Relaxed structures from a DFT study of these cases:
- C in place of one Ni atom 1.4 Å below the Al-terminated NiAl(100) surface
- C in place of one Ni atom 4.3 Å below the Al-terminated NiAl(100) surface

They can include metastable forms, forms that only their symmetry keeps from distorting, and reference structures, such as a clean host or a free molecule. Many lattices were held, and may come from another functional. Learned potentials proposed many of the starting structures, and made any amorphous part.

A slab (40 Al, 1 C and 31 Ni atoms), relaxed in rev-vdW-DF2 with the first 24 atoms held:
72
Lattice="8.1419 0 0 0 8.1419 0 0 0 25" pbc="T T F"
Al 2.035 0 5.5
Al 6.106 0 5.5
Al 0 2.035 5.5
Al 4.071 2.035 5.5
Al 2.035 4.071 5.5
Al 6.106 4.071 5.5
Al 0 6.106 5.5
Al 4.071 6.106 5.5
Ni 0 0 6.939
Ni 4.071 0 6.939
Ni 2.035 2.035 6.939
Ni 6.106 2.035 6.939
Ni 0 4.071 6.939
Ni 4.071 4.071 6.939
Ni 2.035 6.106 6.939
Ni 6.106 6.106 6.939
Al 2.035 0 8.379
Al 6.106 0 8.379
Al 0 2.035 8.379
Al 4.071 2.035 8.379
Al 2.035 4.071 8.379
Al 6.106 4.071 8.379
Al 0 6.106 8.379
Al 4.071 6.106 8.379
Ni 0 0 9.826
Ni 2.035 2.036 9.837
Ni 6.107 2.036 9.837
Ni 0 4.071 9.83
Ni 4.071 4.071 9.826
Ni 2.035 6.106 9.837
Ni 6.107 6.106 9.837
Ni 4.071 0 9.859
Al 2.028 0 11.266
Al 6.115 0 11.266
Al 0 2.04 11.261
Al 4.071 2.044 11.266
Al 2.031 4.071 11.261
Al 6.111 4.071 11.261
Al 0 6.102 11.261
Al 4.071 6.099 11.266
Ni 4.071 0 12.646
Ni 0 0 12.671
Ni 2.019 2.052 12.704
Ni 6.123 2.052 12.704
Ni 0 4.071 12.717
Ni 4.071 4.071 12.671
Ni 2.019 6.09 12.704
Ni 6.123 6.09 12.704
Al 2.003 0 14.117
Al 6.14 0 14.117
Al 4.071 2.069 14.117
Al 4.071 6.074 14.117
Al 0 2.04 14.166
Al 2.032 4.072 14.166
Al 6.111 4.071 14.166
Al 0.001 6.102 14.166
Ni 4.072 0.001 15.452
Ni 2.09 1.982 15.605
Ni 6.053 1.982 15.605
Ni 2.091 6.162 15.605
Ni 6.053 6.161 15.605
Ni 0 0.001 15.851
Ni 4.072 4.071 15.851
Al 0.001 2.19 16.916
Al 1.883 4.072 16.916
Al 6.261 4.072 16.915
Al 0.001 5.954 16.917
Al 2.111 0.001 17.035
Al 6.032 0.001 17.035
Al 4.072 1.961 17.035
Al 4.072 6.182 17.035
C 0.001 4.072 17.587

A slab (40 Al, 1 C and 31 Ni atoms), relaxed in rev-vdW-DF2 with the first 24 atoms held:
72
Lattice="8.1419 0 0 0 8.1419 0 0 0 25" pbc="T T F"
Al 2.035 0 5.5
Al 6.106 0 5.5
Al 0 2.035 5.5
Al 4.071 2.035 5.5
Al 2.035 4.071 5.5
Al 6.106 4.071 5.5
Al 0 6.106 5.5
Al 4.071 6.106 5.5
Ni 0 0 6.939
Ni 4.071 0 6.939
Ni 2.035 2.035 6.939
Ni 6.106 2.035 6.939
Ni 0 4.071 6.939
Ni 4.071 4.071 6.939
Ni 2.035 6.106 6.939
Ni 6.106 6.106 6.939
Al 2.035 0 8.379
Al 6.106 0 8.379
Al 0 2.035 8.379
Al 4.071 2.035 8.379
Al 2.035 4.071 8.379
Al 6.106 4.071 8.379
Al 0 6.106 8.379
Al 4.071 6.106 8.379
Ni 0 0 9.841
Ni 4.071 0 9.842
Ni 2.02 2.02 9.847
Ni 6.122 2.02 9.847
Ni 0 4.071 9.842
Ni 4.071 4.071 9.823
Ni 2.02 6.122 9.846
Ni 6.122 6.122 9.846
Al 4.071 2.029 11.233
Al 2.029 4.072 11.233
Al 6.113 4.071 11.233
Al 4.071 6.113 11.233
Al 2.003 0 11.287
Al 6.139 0 11.287
Al 0 2.003 11.288
Al 0 6.139 11.286
Ni 4.071 0 12.682
Ni 2.101 2.101 12.668
Ni 6.041 2.101 12.668
Ni 0 4.071 12.682
Ni 4.071 4.071 12.662
Ni 2.101 6.042 12.67
Ni 6.041 6.041 12.669
Al 1.997 0.002 14.112
Al 6.143 0.001 14.114
C 8.141 0.003 14.142
Al -0.001 2.001 14.115
Al 0 6.147 14.11
Al 4.071 2.058 14.161
Al 2.059 4.07 14.16
Al 6.083 4.07 14.161
Al 4.071 6.082 14.16
Ni 0.001 4.079 15.514
Ni 4.068 8.14 15.515
Ni 2.077 2.08 15.676
Ni 6.064 2.078 15.679
Ni 4.072 4.069 15.677
Ni 2.08 6.064 15.67
Ni 6.062 6.064 15.672
Ni 8.134 0.016 16.123
Al 2.153 0 17.028
Al 0.001 2.171 17.041
Al 0 5.994 17.025
Al 5.978 8.14 17.037
Al 4.069 2.038 17.069
Al 2.04 4.076 17.068
Al 6.102 4.075 17.068
Al 4.07 6.102 17.068

A slab (40 Al, 1 C and 31 Ni atoms), relaxed in rev-vdW-DF2 with the first 24 atoms held:
72
Lattice="8.1419 0 0 0 8.1419 0 0 0 25" pbc="T T F"
Al 2.035 0 5.5
Al 6.106 0 5.5
Al 0 2.035 5.5
Al 4.071 2.035 5.5
Al 2.035 4.071 5.5
Al 6.106 4.071 5.5
Al 0 6.106 5.5
Al 4.071 6.106 5.5
Ni 0 0 6.939
Ni 4.071 0 6.939
Ni 2.035 2.035 6.939
Ni 6.106 2.035 6.939
Ni 0 4.071 6.939
Ni 4.071 4.071 6.939
Ni 2.035 6.106 6.939
Ni 6.106 6.106 6.939
Al 2.035 0 8.379
Al 6.106 0 8.379
Al 0 2.035 8.379
Al 4.071 2.035 8.379
Al 2.035 4.071 8.379
Al 6.106 4.071 8.379
Al 0 6.106 8.379
Al 4.071 6.106 8.379
Ni 0.02 0.019 9.746
Ni 4.055 4.055 9.817
Ni 6.111 6.111 9.813
Ni 2.021 2.021 9.856
Ni 6.143 1.991 9.876
Ni 8.13 4.097 9.863
Ni 1.991 6.143 9.876
Ni 4.098 8.13 9.863
Al 6.095 4.05 11.223
Al 4.05 6.095 11.223
Al 2 0.01 11.296
Al 0.01 2 11.296
Al 4.072 2.019 11.264
Al 2.02 4.072 11.264
Al 8.136 6.161 11.311
Al 6.162 8.136 11.311
Ni 2.056 2.056 12.703
Ni 6.07 2.115 12.697
Ni 8.126 4.034 12.692
Ni 4.055 4.055 12.683
Ni 5.921 5.92 12.713
Ni 2.116 6.07 12.697
C 7.322 7.321 12.743
Ni 4.034 8.126 12.692
Al 2.022 0.032 14.137
Al 0.032 2.021 14.137
Al 8.131 6.157 14.13
Al 6.157 8.13 14.131
Al 4.08 2.023 14.161
Al 6.065 4.032 14.195
Al 2.024 4.08 14.161
Al 4.033 6.065 14.195
Ni 6.186 1.952 15.564
Ni 8.098 4.144 15.566
Ni 1.953 6.186 15.564
Ni 4.144 8.098 15.566
Ni 2.061 2.062 15.654
Ni 4.023 4.023 15.73
Ni 6.023 6.022 15.726
Ni 0.098 0.098 15.825
Al 2.157 0.026 17.048
Al 4.121 1.981 17.017
Al 0.026 2.156 17.048
Al 6.09 3.978 17.041
Al 1.981 4.122 17.018
Al 3.979 6.089 17.042
Al 8.101 6.126 16.976
Al 6.127 8.1 16.976
